Relaxed structures from a DFT study of these cases:
- an O vacancy with added 2 H near the interface of amorphous HfO2 on amorphous InGaZn4O7
- an O vacancy near the interface of amorphous HfO2 on amorphous InGaZn4O7

They can include metastable forms and reference structures, such as a clean host or a free molecule. Learned potentials proposed many of the starting structures, and made any amorphous part.

A periodic cell (Ga11H2Hf40In11O156Zn44, charge +2), relaxed in HSE06:
264
Lattice="11 0 0 0 11 0 0 0 26.5684" pbc="T T T"
O 4.42 8.621 0.105
O 10.971 7.11 0.539
O 2.972 6.487 0.624
In 1.505 2.506 0.853
O 6.815 8.977 0.887
O 9.749 9.493 0.881
Zn 0.204 10.779 1.048
Zn 7.346 7.097 1.07
O 6.182 5.541 1.306
Zn 2.863 8.384 1.349
Zn 5.913 1.791 1.414
O 1.332 4.474 1.465
In 8.021 10.523 1.527
O 5.165 10.976 1.525
O 1.864 9.949 1.607
Zn 4.419 6.007 1.911
O 10.888 1.582 2.016
Zn 3.342 0.049 2.215
Zn 10.181 7.902 2.16
O 7.83 1.421 2.279
Zn 5.578 9.174 2.441
O 2.64 1.853 2.492
O 5.416 3.219 2.606
Ga 9.316 2.35 2.74
O 8.896 4.107 2.689
Zn 6.922 4.371 2.691
O 8.445 7.204 2.767
O 4.284 7.828 2.804
Zn 1.498 5.17 3.216
O 3.478 5.442 3.605
O 7.072 9.947 3.583
Zn 0.989 1.823 3.722
In 3.747 3.204 3.729
O 0.113 6.474 3.69
O 10.24 9.145 3.96
In 9.057 5.662 4.124
O 3.991 10.54 4.088
Zn 8.182 8.562 4.311
Zn 5.798 0.194 4.417
O 1.74 3.509 4.441
O 9.946 1.859 4.485
Ga 3.741 7.114 4.458
O 7.089 4.882 4.632
O 2.212 8.275 4.668
Zn 10.08 10.925 4.71
Ga 0.391 7.927 4.785
O 5.033 2.05 5.042
O 1.259 0.269 5.115
Ga 2.705 9.999 5.198
Zn 6.365 3.357 5.468
O 8.301 7.184 5.675
O 5.041 7.399 5.717
Zn 0.973 4.585 5.909
O 10.008 4.901 5.883
Zn 9.522 2.996 6.086
Zn 6.525 6.136 6.095
O 9.008 10.589 6.278
O 2.302 5.905 6.379
O 6.016 10.835 6.439
O 0.122 7.924 6.613
Ga 1.201 1.27 6.679
Zn 4.692 1.33 6.785
O 7.729 2.43 6.799
Zn 5.383 8.976 6.774
O 5.353 4.48 6.891
Ga 7.66 0.531 7.046
O 0.391 2.861 6.952
O 3.153 9.439 6.96
In 9.464 6.528 7.328
Zn 2.083 7.605 7.317
O 2.886 1.142 7.424
Zn 3.625 5.031 7.417
Zn 10.163 9.524 7.39
O 0.46 0.026 7.865
O 7.607 5.539 7.99
In 6.584 3.66 8.428
O 6.306 8.347 8.4
O 5.228 2.037 8.544
Ga 2.598 10.491 8.491
Zn 0.611 3.84 8.707
O 10.651 5.524 8.744
O 9.357 8.382 8.784
O 7.65 0.268 8.862
O 2.588 4.116 8.924
O 3.299 7.08 9.025
O 1.531 8.967 9.116
Zn 3.326 2.338 9.249
H 2.126 8.241 9.424
Ga 0.266 0.872 9.527
Zn 4.648 8.376 9.545
In 6.746 6.448 9.636
O 4.15 10.263 9.64
Zn 5.689 0.548 9.663
O 10.684 2.539 9.81
O 2.07 0.777 9.898
In 7.622 9.344 9.866
O 5.302 4.928 10.004
O 7.321 3.159 10.436
In 3.266 5.536 10.438
In 10.758 8.866 10.394
Zn 8.13 1.37 10.547
Ga 10.278 5.862 10.478
O 10.133 10.834 10.457
O 8.436 6.114 10.897
O 6.074 7.962 10.901
O 4.047 2.108 11.119
O 0.49 7.099 11.113
O 6.769 10.977 11.197
Zn 5.536 3.417 11.383
O 8.858 8.873 11.533
In 3.314 10.998 11.566
Zn 8.409 4.269 11.669
O 10.413 4.509 11.723
Zn 10.744 2.587 11.779
O 1.663 9.793 12.013
O 2.25 4.653 12.073
O 3.714 6.849 12.136
Zn 2.063 7.936 12.218
H 4.623 9.438 12.24
O 9.054 1.613 12.329
Zn 2.657 2.769 12.302
Zn 9.338 10.636 12.293
Zn 8.287 7.353 12.583
Ga 5.135 7.946 12.64
O 1.057 1.765 12.917
Zn 0.491 5.475 13.109
Zn 6.239 10.946 13.076
O 5.14 4.068 13.182
O 4.292 0.493 13.399
O 6.537 7.04 13.464
O 8.212 4.155 13.588
Zn 3.507 5.19 13.555
Zn 1.017 10.8 13.717
O 1.38 7.135 13.816
O 6.626 1.755 13.888
O 9.582 6.644 13.884
O 10.177 9.958 13.882
Ga 8.349 2.343 13.955
Zn 6.498 5.087 14.04
O 3.009 2.932 14.274
O 7.119 9.665 14.27
Zn 10.727 8.123 14.393
O 10.94 4.232 14.631
O 4.498 8.283 14.622
Hf 4.88 2.292 14.734
O 2.179 9.714 14.941
Hf 1.153 2.647 14.964
Zn 4.079 10.262 14.953
O 9.381 1.539 15.229
Hf 9.298 5.246 15.371
O 3.104 5.723 15.39
Hf 8.728 10.345 15.389
Hf 2.558 7.69 15.463
Hf 6.516 7.869 15.535
O 0.986 0.83 15.571
O 7.299 5.916 15.649
O 5.135 3.813 16.026
O 4.741 0.792 16.112
O 8.454 8.369 16.093
O 8.203 3.748 16.229
O 0.654 7.923 16.197
O 7.529 0.509 16.528
O 10.247 9.981 16.617
O 1.878 3.304 16.735
O 5.823 9.175 16.946
Hf 1.299 10.285 16.895
O 5.376 6.641 16.974
Hf 3.391 4.658 17.133
O 9.821 6.039 17.138
O 2.924 8.817 17.19
Hf 8.74 2.074 17.277
Hf 6.633 4.744 17.403
Hf 10.097 8.042 17.5
Hf 5.875 0.13 17.705
O 1.963 0.724 18.057
O 10.268 3.525 18.063
Hf 4.491 7.97 18.193
O 10.201 1.036 18.284
O 2.968 6.278 18.255
O 7.271 2.939 18.364
Hf 0.932 2.329 18.496
O 4.901 4.307 18.482
O 7.698 5.856 18.749
O 0.323 9.41 18.664
O 8.729 8.71 18.901
O 7.561 0.393 18.976
O 4.802 9.904 18.988
O 2.347 3.846 19.135
O 5.114 1.517 19.21
Hf 9.575 5.12 19.198
O 0.292 6.873 19.305
Hf 9.391 10.63 19.581
O 5.648 7.439 19.825
Hf 4.202 3.255 20.078
Hf 1.853 5.704 20.061
Hf 7.675 7.704 20.292
Hf 7.238 2.03 20.363
O 8.683 3.666 20.405
Hf 1.094 8.798 20.388
O 0.676 2.023 20.495
Hf 4.377 -0.001 20.565
O 2.778 7.584 20.581
O 2.42 10.334 20.551
O 10.983 4.69 20.712
O 9.025 1.155 20.849
O 9.011 6.426 20.919
O 5.901 3.456 21.096
O 10.904 10.369 21.056
O 3.351 1.696 21.169
O 3.55 4.986 21.166
O 8.378 9.536 21.274
O 6.189 0.528 21.415
Hf 10.072 2.76 21.557
Hf 4.705 7.419 21.665
Hf 1.605 0.735 21.833
O 4.724 9.471 21.896
O 6.726 8.008 22.146
O 10.971 8.009 22.058
O 1.412 5.969 22.294
Hf 10.231 5.911 22.46
O 7.811 2.534 22.648
O 5.738 5.914 22.629
Hf 6.607 10.056 22.716
Hf 9.895 9.879 22.84
O 10.869 1.179 22.934
O 1.728 3.273 22.964
Hf 6.541 4.099 22.967
O 1.664 9.734 22.983
Hf 2.951 4.696 23.121
O 10.301 3.965 23.185
O 3.565 7.301 23.343
O 8.274 5.507 23.414
Hf 1.538 7.725 23.465
O 4.621 3.509 23.629
O 8.296 10.898 23.553
O 2.393 1.012 23.764
O 8.847 8.286 23.779
Hf 7.126 7.094 24.084
O 5.734 0.603 24.221
Hf 0.546 2.482 24.494
O 10.964 6.728 24.463
O 6.062 8.903 24.488
Hf 7.76 1.527 24.629
O 10.811 9.665 24.716
Hf 4.072 1.904 24.848
O 2.463 5.7 24.839
O 7.194 3.593 24.95
Zn 9.146 4.155 24.883
Hf 1.863 10.45 24.963
O 9.55 2.11 25.084
O 5.616 6.13 25.241
O 2.168 8.437 25.278
Hf 3.928 7.173 25.436
O 2.402 2.916 25.596
Hf 9.87 8.1 25.628
O 10.99 4.117 25.731
O 3.674 0.039 25.752
O 8.213 7 25.892
O 0.842 0.875 26.046
Hf 5.568 10.2 26.039
Zn 5.922 4.407 26.241
O 7.284 0.405 26.297
O 5.124 2.611 26.372
Hf 1.109 5.633 26.393

A periodic cell (Ga11H2Hf40In11O156Zn44, charge +1, net moment 1 μB), relaxed in HSE06:
264
Lattice="11 0 0 0 11 0 0 0 26.5684" pbc="T T T"
O 4.426 8.631 0.02
O 2.979 6.468 0.578
O 10.967 7.141 0.557
In 1.458 2.587 0.819
O 6.779 8.98 0.879
O 9.706 9.512 0.916
Zn 0.097 10.854 1.01
Zn 7.324 7.112 1.091
O 1.886 10.032 1.146
O 6.151 5.56 1.313
Zn 2.855 8.399 1.268
Zn 5.881 1.82 1.432
O 1.301 4.535 1.44
O 5.178 10.994 1.473
In 7.962 10.521 1.575
Zn 4.373 5.981 1.92
Zn 3.307 0.098 2.027
O 10.821 1.622 1.993
Zn 10.129 7.905 2.194
O 7.762 1.442 2.29
O 2.583 1.87 2.428
Zn 5.517 9.181 2.432
O 5.313 3.262 2.574
O 8.832 4.119 2.677
Zn 6.854 4.364 2.707
O 4.198 7.841 2.735
Ga 9.251 2.364 2.759
O 8.384 7.233 2.784
Zn 1.422 5.185 3.212
O 3.401 5.463 3.604
O 7.006 9.947 3.559
Zn 0.934 1.831 3.677
In 3.669 3.21 3.731
O 0.041 6.474 3.673
O 10.216 9.143 3.944
O 3.915 10.547 3.895
In 8.966 5.68 4.123
Zn 5.703 0.197 4.37
O 1.664 3.518 4.407
Ga 3.654 7.153 4.42
Zn 8.14 8.632 4.413
O 9.884 1.845 4.49
O 2.137 8.313 4.549
O 7.014 4.833 4.632
Zn 10.035 10.915 4.732
Ga 0.35 7.906 4.791
O 1.218 0.289 5.025
O 4.934 2.046 5.025
Ga 2.676 10.025 5.083
Zn 6.279 3.33 5.51
O 4.985 7.388 5.636
O 8.172 7.153 5.668
Zn 0.904 4.604 5.911
O 9.916 4.894 5.85
Zn 9.446 3 6.093
Zn 6.422 6.11 6.065
O 8.798 10.397 6.133
O 5.931 10.823 6.356
O 2.147 5.948 6.463
Ga 1.11 1.307 6.591
O 10.955 7.866 6.57
Zn 5.279 8.961 6.741
Zn 4.595 1.259 6.761
O 7.667 2.372 6.777
O 3.275 9.558 6.779
O 0.343 2.915 6.912
O 5.283 4.488 6.913
Ga 7.575 0.46 6.988
In 9.355 6.494 7.309
Zn 10.06 9.485 7.341
O 2.766 1.129 7.36
Zn 3.604 5.223 7.486
O 0.065 0.192 7.634
Zn 1.743 7.427 7.69
O 7.571 5.449 8.017
O 6.251 8.281 8.339
Ga 2.545 10.381 8.323
In 6.501 3.598 8.445
O 5.152 1.964 8.517
Zn 0.586 3.831 8.691
O 10.629 5.527 8.695
O 7.546 0.195 8.804
O 9.285 8.328 8.752
O 1.382 8.999 8.809
O 3.409 6.813 8.905
O 2.537 4.063 8.96
Zn 3.253 2.279 9.197
Ga 0.088 0.865 9.345
Zn 4.56 8.276 9.437
O 4.056 10.164 9.515
In 6.694 6.401 9.619
Zn 5.582 0.499 9.707
O 1.904 0.715 9.706
O 10.614 2.54 9.779
In 7.595 9.29 9.82
O 5.316 4.835 10.054
In 10.827 8.86 10.274
O 9.992 10.831 10.34
O 7.306 3.048 10.437
Ga 10.224 5.816 10.435
Zn 8.139 1.258 10.502
In 3.273 5.416 10.462
O 6.007 7.933 10.847
O 8.391 6.044 10.887
O 0.459 7.021 11.027
O 4.041 2.032 11.083
O 6.735 10.925 11.179
In 2.972 10.806 11.293
Zn 5.532 3.319 11.41
O 8.873 8.829 11.484
Zn 8.397 4.183 11.628
Zn 10.736 2.524 11.731
O 10.402 4.461 11.692
O 1.32 9.594 11.861
O 2.273 4.553 12.144
O 3.688 6.804 12.108
Zn 1.983 7.795 12.094
O 9.063 1.538 12.329
Zn 2.683 2.635 12.302
H 4.597 9.442 12.311
Zn 9.407 10.554 12.25
Zn 8.302 7.323 12.527
Ga 5.109 7.932 12.598
O 1.021 1.731 12.933
Zn 0.516 5.388 13.059
Zn 6.311 10.881 13.056
O 5.168 4.039 13.216
H 3.739 0.202 13.392
O 6.549 7.047 13.425
O 8.243 4.114 13.574
Zn 3.54 5.148 13.573
Zn 1.032 10.763 13.696
O 1.367 7.089 13.781
O 4.544 0.335 13.907
O 6.654 1.726 13.921
Ga 8.383 2.296 13.932
O 9.567 6.63 13.873
O 10.19 9.949 13.909
Zn 6.543 5.097 13.989
O 3.087 2.755 14.276
Zn 10.724 8.098 14.345
O 7.176 9.634 14.281
O 10.984 4.205 14.627
O 4.497 8.136 14.627
Hf 4.973 2.329 14.86
O 2.258 9.746 14.898
Hf 1.2 2.613 14.954
O 9.391 1.541 15.258
Hf 9.319 5.212 15.328
O 3.092 5.693 15.411
Hf 2.561 7.671 15.369
Hf 8.752 10.346 15.415
Hf 6.547 7.866 15.482
Zn 4.246 10.093 15.457
O 0.966 0.821 15.592
O 7.319 5.912 15.615
O 5.163 3.921 16.069
O 0.669 7.972 16.165
O 8.44 8.38 16.151
O 8.215 3.755 16.256
O 4.787 1.012 16.378
O 7.566 0.508 16.57
O 1.935 3.274 16.728
O 10.247 9.979 16.67
O 5.691 9.3 16.779
Hf 1.304 10.253 16.861
O 5.505 6.714 17.036
O 9.842 6.027 17.079
O 2.977 8.833 17.114
Hf 3.415 4.655 17.169
Hf 8.776 2.087 17.308
Hf 6.684 4.787 17.422
Hf 10.121 8.016 17.502
Hf 5.941 0.197 17.785
O 1.997 0.664 18.054
O 10.323 3.518 18.07
Hf 4.505 7.977 18.188
O 10.254 1.036 18.3
O 3.027 6.314 18.272
O 7.327 2.987 18.409
Hf 0.992 2.291 18.472
O 4.949 4.343 18.515
O 0.409 9.342 18.669
O 7.776 5.915 18.771
O 8.777 8.734 18.92
O 7.638 0.466 19.018
O 4.888 9.901 19.013
O 2.402 3.86 19.11
Hf 9.663 5.136 19.184
O 0.262 6.762 19.221
O 5.174 1.54 19.275
Hf 9.434 10.654 19.618
O 5.671 7.445 19.822
Hf 4.254 3.27 20.099
Hf 1.871 5.702 20.065
Hf 7.722 7.677 20.268
Hf 7.312 2.086 20.431
O 8.763 3.699 20.45
Hf 1.16 8.856 20.421
O 0.779 2.005 20.474
Hf 4.451 0.013 20.605
O 2.789 7.582 20.603
O 2.49 10.349 20.633
O 0.064 4.672 20.701
O 9.106 1.202 20.879
O 9.07 6.433 20.936
O 5.943 3.518 21.106
O 10.961 10.399 21.068
O 3.435 1.704 21.232
O 3.539 4.954 21.198
O 8.438 9.562 21.294
O 6.264 0.532 21.427
Hf 10.209 2.796 21.53
Hf 4.753 7.435 21.674
Hf 1.671 0.77 21.907
O 4.805 9.479 21.906
O 0.027 8.016 22.048
O 6.794 7.994 22.122
O 1.428 5.952 22.308
Hf 10.239 5.937 22.5
O 5.756 5.94 22.635
O 7.752 2.534 22.668
Hf 6.724 10.035 22.684
O 10.885 1.178 22.936
O 1.682 3.164 22.863
Hf 9.989 9.911 22.882
Hf 6.536 4.122 23.006
Hf 2.889 4.608 23.115
O 1.608 9.756 23.07
O 10.318 3.985 23.182
O 8.296 5.516 23.438
O 3.611 7.399 23.353
Hf 1.583 7.722 23.471
O 4.61 3.516 23.619
O 8.359 10.916 23.563
O 8.911 8.291 23.774
O 2.39 0.987 23.851
Hf 7.168 7.118 24.095
O 5.76 0.635 24.234
Hf 0.534 2.467 24.502
O 10.979 6.748 24.478
O 6.161 8.934 24.458
Hf 7.759 1.53 24.628
O 2.46 5.716 24.775
O 10.789 9.742 24.818
Hf 4.088 1.906 24.859
Zn 9.155 4.161 24.892
O 7.205 3.605 24.976
O 9.553 2.135 25.081
Hf 1.873 10.434 25.123
O 5.655 6.13 25.227
O 2.133 8.387 25.308
Hf 3.954 7.146 25.412
O 2.409 2.981 25.54
O 0.005 4.137 25.722
Hf 9.877 8.138 25.664
O 3.719 0.069 25.773
O 8.217 7.039 25.91
Hf 5.611 10.212 26.013
O 0.821 0.964 26.051
O 7.33 0.393 26.29
Zn 5.937 4.42 26.266
O 5.124 2.636 26.376
Hf 1.107 5.689 26.357

A periodic cell (Ga11H2Hf40In11O156Zn44), relaxed in HSE06:
264
Lattice="11 0 0 0 11 0 0 0 26.5684" pbc="T T T"
O 4.419 8.611 0.064
O 2.97 6.46 0.611
O 10.96 7.125 0.55
In 1.463 2.554 0.827
O 6.774 8.96 0.896
O 9.707 9.501 0.891
Zn 0.114 10.826 1.023
Zn 7.332 7.092 1.099
O 1.891 10.007 1.208
O 6.153 5.54 1.314
Zn 2.865 8.378 1.342
Zn 5.894 1.793 1.433
O 1.289 4.504 1.443
O 5.177 10.973 1.483
In 7.967 10.495 1.588
O 10.833 1.602 1.993
Zn 4.392 5.989 1.951
Zn 3.315 0.079 2.062
Zn 10.127 7.901 2.185
O 7.783 1.423 2.286
O 2.598 1.858 2.438
Zn 5.52 9.148 2.47
O 5.337 3.23 2.578
O 8.844 4.107 2.674
Zn 6.866 4.347 2.708
Ga 9.265 2.353 2.762
O 8.393 7.23 2.772
O 4.2 7.812 2.801
Zn 1.436 5.169 3.205
O 3.416 5.425 3.602
O 0.06 6.474 3.647
O 7.007 9.943 3.562
Zn 0.947 1.832 3.68
In 3.693 3.192 3.744
O 10.23 9.154 3.912
O 3.936 10.546 3.924
In 8.972 5.692 4.109
Zn 5.724 0.203 4.386
O 1.684 3.513 4.405
O 9.911 1.849 4.49
Ga 3.607 7.084 4.507
O 2.137 8.324 4.526
Zn 8.173 8.707 4.496
O 7.028 4.832 4.627
Zn 10.079 10.918 4.747
Ga 0.355 7.914 4.761
O 1.231 0.284 5.02
O 4.958 2.035 5.038
Ga 2.687 10.017 5.096
Zn 6.312 3.319 5.51
O 8.192 7.158 5.65
O 4.985 7.362 5.67
O 9.955 4.913 5.825
Zn 0.952 4.652 5.892
Zn 9.479 3.021 6.09
Zn 6.445 6.102 6.071
O 8.782 10.333 6.069
O 2.245 6.038 6.312
O 5.963 10.811 6.368
O 10.979 7.875 6.543
Ga 1.128 1.323 6.578
O 7.697 2.369 6.742
Zn 5.28 8.962 6.737
Zn 4.65 1.25 6.795
O 3.241 9.498 6.799
O 0.398 2.954 6.88
O 5.27 4.466 6.891
Ga 7.622 0.455 6.986
O 2.789 1.107 7.324
In 9.373 6.513 7.289
Zn 10.08 9.496 7.348
Zn 3.625 5.284 7.459
O 10.969 0.275 7.563
Zn 1.839 7.559 7.58
O 7.556 5.47 7.954
O 6.26 8.323 8.327
In 6.473 3.618 8.446
Ga 2.555 10.408 8.353
O 5.174 1.948 8.537
Zn 0.578 3.83 8.671
O 10.582 5.49 8.668
O 9.267 8.315 8.725
O 1.307 9.072 8.743
O 7.791 0.227 8.776
O 2.526 4.123 8.896
O 3.392 6.863 8.855
Zn 3.226 2.333 9.146
Ga 0.044 0.882 9.297
Zn 4.56 8.318 9.434
In 6.742 6.46 9.565
O 3.989 10.165 9.564
O 1.87 0.782 9.66
O 10.576 2.562 9.748
In 7.558 9.384 9.789
O 5.317 4.935 9.997
Zn 5.241 0.693 10.071
In 10.79 8.82 10.249
O 10.051 10.821 10.347
Zn 8.08 1.311 10.445
O 7.307 3.129 10.429
In 3.253 5.459 10.427
Ga 10.227 5.793 10.412
O 6.015 7.943 10.813
O 8.402 6.066 10.874
O 4.115 2.245 10.995
O 0.502 6.966 10.953
O 6.683 10.992 11.14
Zn 5.558 3.499 11.402
In 2.732 10.795 11.396
O 8.816 8.868 11.46
Zn 8.403 4.22 11.645
Zn 10.718 2.526 11.691
O 10.403 4.467 11.698
O 1.113 9.487 11.875
O 2.303 4.547 12.123
O 3.687 6.846 12.077
Zn 1.96 7.781 12.084
Zn 9.466 10.577 12.212
O 9.036 1.557 12.282
Zn 2.709 2.583 12.275
Zn 8.292 7.357 12.511
Ga 5.151 7.924 12.546
H 4.855 9.457 12.483
O 0.974 1.809 12.951
Zn 0.561 5.357 13.038
Zn 6.289 10.842 13.036
O 5.19 4.08 13.235
H 3.809 0.253 13.28
O 6.544 7.045 13.431
O 8.263 4.135 13.593
Zn 3.535 5.131 13.581
Zn 1.036 10.793 13.722
O 1.364 7.065 13.784
O 4.545 0.359 13.914
O 6.665 1.726 13.924
Ga 8.386 2.304 13.893
O 9.534 6.677 13.89
O 10.169 9.986 13.911
Zn 6.562 5.11 14.024
O 3.097 2.783 14.262
Zn 10.739 8.13 14.29
O 7.151 9.631 14.3
O 0.002 4.249 14.655
O 4.464 8.102 14.702
Hf 4.983 2.323 14.852
Hf 1.208 2.637 14.943
O 2.241 9.734 14.933
O 9.376 1.562 15.243
Hf 9.334 5.253 15.339
O 3.076 5.674 15.426
Hf 2.539 7.652 15.394
Zn 4.232 10.083 15.396
Hf 8.724 10.373 15.394
Hf 6.511 7.873 15.483
O 0.975 0.84 15.587
O 7.324 5.936 15.639
O 5.174 3.925 16.074
O 0.627 7.988 16.152
O 8.407 8.412 16.172
O 8.237 3.798 16.282
O 4.787 1.033 16.383
O 7.562 0.528 16.582
O 10.224 10.018 16.644
O 1.94 3.269 16.742
O 5.655 9.309 16.776
Hf 1.286 10.256 16.858
O 9.85 6.056 17.12
O 5.503 6.705 17.064
Hf 3.423 4.635 17.174
O 2.919 8.795 17.169
Hf 8.782 2.106 17.285
Hf 6.679 4.784 17.431
Hf 10.06 8.066 17.461
Hf 5.929 0.192 17.781
O 1.982 0.662 18.055
O 10.334 3.536 18.076
Hf 4.485 7.972 18.197
O 10.232 1.055 18.307
O 3.028 6.279 18.289
O 7.316 2.948 18.399
Hf 0.989 2.291 18.479
O 4.95 4.313 18.53
O 0.326 9.384 18.661
O 7.766 5.891 18.796
O 8.747 8.717 18.929
O 7.612 0.408 19.043
O 4.885 9.884 19.016
O 2.404 3.831 19.137
Hf 9.655 5.132 19.203
O 5.163 1.518 19.287
O 0.334 6.836 19.331
Hf 9.433 10.637 19.605
O 5.665 7.435 19.833
Hf 4.251 3.242 20.111
Hf 1.895 5.684 20.085
Hf 7.709 7.666 20.288
Hf 7.302 2.046 20.422
O 8.756 3.674 20.433
Hf 1.115 8.777 20.376
O 0.769 1.983 20.484
O 2.802 7.568 20.61
O 2.469 10.297 20.596
Hf 4.428 10.976 20.605
O 0.059 4.66 20.704
O 9.099 1.172 20.881
O 9.07 6.421 20.945
O 5.946 3.48 21.115
O 10.956 10.355 21.068
O 3.412 1.665 21.232
O 3.571 4.957 21.206
O 8.429 9.539 21.304
O 6.242 0.51 21.439
Hf 10.194 2.769 21.53
Hf 4.744 7.409 21.68
Hf 1.657 0.705 21.885
O 4.778 9.456 21.924
O 0.02 8.006 22.065
O 6.776 7.987 22.139
O 1.436 5.945 22.314
Hf 10.252 5.915 22.502
O 5.771 5.914 22.637
O 7.774 2.512 22.669
Hf 6.69 10.029 22.712
O 10.892 1.165 22.926
O 1.718 3.206 22.908
Hf 9.956 9.881 22.865
Hf 6.553 4.095 23.006
Hf 2.931 4.636 23.136
O 1.663 9.74 23.067
O 10.323 3.961 23.176
O 8.303 5.494 23.444
O 3.606 7.329 23.363
Hf 1.583 7.719 23.473
O 4.63 3.496 23.63
O 8.346 10.893 23.572
O 2.375 0.987 23.84
O 8.892 8.271 23.777
Hf 7.156 7.091 24.099
O 5.765 0.6 24.231
Hf 0.56 2.449 24.493
O 10.981 6.73 24.475
O 6.135 8.902 24.481
Hf 7.767 1.51 24.643
O 2.468 5.688 24.817
O 10.803 9.699 24.782
Hf 4.089 1.886 24.855
Zn 9.169 4.135 24.89
O 7.215 3.585 24.98
O 9.565 2.109 25.073
Hf 1.876 10.42 25.102
O 5.64 6.109 25.234
O 2.148 8.378 25.305
Hf 3.943 7.136 25.444
O 2.426 2.938 25.569
O 0.016 4.113 25.716
Hf 9.872 8.118 25.657
O 3.717 0.042 25.76
O 8.212 7.019 25.91
O 0.823 0.929 26.049
Hf 5.606 10.185 26.039
O 7.328 0.37 26.3
Zn 5.934 4.399 26.268
O 5.142 2.603 26.367
Hf 1.104 5.667 26.374
